Relaxed surfaces of PbClF (P4/nmm)

Miller indices refer to the conventional cell with roughly a = 4.1 Å, c = 7.1 Å. A slab's termination, or an adsorbate's site, needn't be the most stable one. Unless it was free, the lattice is the bulk crystal's, which may come from another functional.

A (001) slab (4 Cl, 4 F and 4 Pb atoms), relaxed in r2SCAN+rVV10:
12
Lattice="4.0714 0 0 0 4.0714 0 0 0 26.6903" pbc="T T F"
Cl 3.054 3.054 7.169
Pb 1.018 1.018 8.251
F 3.054 1.018 9.734
F 1.018 3.054 9.734
Pb 3.054 3.054 11.216
Cl 1.018 1.018 12.27
Cl 3.054 3.054 14.421
Pb 1.018 1.018 15.474
F 3.054 1.018 16.957
F 1.018 3.054 16.957
Pb 3.054 3.054 18.439
Cl 1.018 1.018 19.521

A (001) slab (6 Cl, 6 F and 6 Pb atoms), relaxed in r2SCAN+rVV10 with the first 6 atoms held:
18
Lattice="4.0714 0 0 0 4.0714 0 0 0 33.8804" pbc="T T F"
Cl 3.054 3.054 14.4
Pb 1.018 1.018 15.45
F 3.054 1.018 16.94
F 1.018 3.054 16.94
Pb 3.054 3.054 18.431
Cl 1.018 1.018 19.48
Cl 3.054 3.054 7.152
Pb 1.018 1.018 8.235
F 3.054 1.018 9.716
F 1.018 3.054 9.716
Pb 3.054 3.054 11.199
Cl 1.018 1.018 12.252
Cl 3.054 3.054 21.629
Pb 1.018 1.018 22.681
F 3.054 1.018 24.164
F 1.018 3.054 24.164
Pb 3.054 3.054 25.646
Cl 1.018 1.018 26.728
